Relaxed point defects in Te3Ba4BiLi (Pbcm)

Each is one defect in a periodic cell, named by the atoms that it adds and removes. Nearby atoms may have rearranged, and its site needn't be the most stable one. Unless it was free, the lattice is the bulk crystal's, which may come from another functional.

One Te vacancy (Ba32Bi8Li8Te23, net moment 0.9 μB), relaxed in r2SCAN+rVV10:
71
Lattice="9.9145 -8.5955 0 9.9145 8.5955 0 19.829 0 16.9013" pbc="T T T"
Te 8.616 -2.176 0.006
Te 3.785 -2.123 0.003
Te 6.071 2.149 0
Te 11.222 2.149 0
Te 16.046 2.149 0
Ba 16.082 -3.662 2.048
Ba 11.198 -3.437 2.036
Ba 13.66 0.639 2.044
Ba 8.639 0.795 1.97
Ba 18.481 0.76 2.037
Ba 11.184 5.085 1.974
Ba 3.834 0.582 2.141
Ba 16.074 4.929 2.05
Te 13.546 -5.108 4.205
Bi 18.635 -4.945 4.221
Li 8.702 -2.111 4.242
Li 18.623 -2.125 4.244
Te 6.281 -0.808 4.236
Te 16.188 -0.808 4.222
Bi 11.103 -0.643 4.221
Bi 21.018 -0.628 4.193
Li 11.122 2.189 4.221
Te 13.553 3.49 4.219
Bi 18.646 3.65 4.199
Li 21.036 2.188 4.254
Ba 16.075 -3.666 6.402
Ba 13.666 0.64 6.402
Ba 23.579 0.636 6.423
Ba 16.072 4.926 6.401
Ba 21.107 -3.513 6.471
Ba 8.644 0.796 6.481
Ba 18.551 0.786 6.487
Ba 21.102 5.091 6.488
Te 18.518 -2.149 8.449
Te 21.143 -6.447 8.451
Te 23.624 -2.152 8.45
Te 13.709 -2.146 8.451
Te 16.035 2.149 8.451
Te 21.135 2.149 8.451
Te 25.95 2.149 8.451
Te 18.518 6.447 8.453
Ba 18.559 -5.093 10.42
Ba 21.102 -0.793 10.414
Ba 31.022 -0.785 10.43
Ba 18.551 3.511 10.414
Ba 23.581 -4.937 10.499
Ba 16.072 -0.628 10.5
Ba 25.99 -0.632 10.5
Ba 23.579 3.661 10.479
Li 21.036 2.11 12.647
Bi 21.017 -3.655 12.681
Te 26.103 -3.49 12.679
Li 18.617 -2.186 12.659
Li 28.537 -2.173 12.657
Bi 18.646 0.648 12.702
Bi 28.549 0.648 12.68
Te 23.461 0.81 12.696
Te 33.382 0.808 12.683
Li 30.951 2.109 12.68
Bi 21.018 4.926 12.709
Te 26.11 5.106 12.665
Ba 23.663 3.716 14.76
Ba 28.395 -5.058 14.864
Ba 23.574 -4.937 14.858
Ba 21.112 -0.861 14.865
Ba 31.013 -0.787 14.927
Ba 25.997 -0.636 14.853
Ba 35.903 -0.631 14.851
Ba 28.468 3.503 14.931
Te 33.528 -2.175 16.898
Te 28.445 6.474 16.895
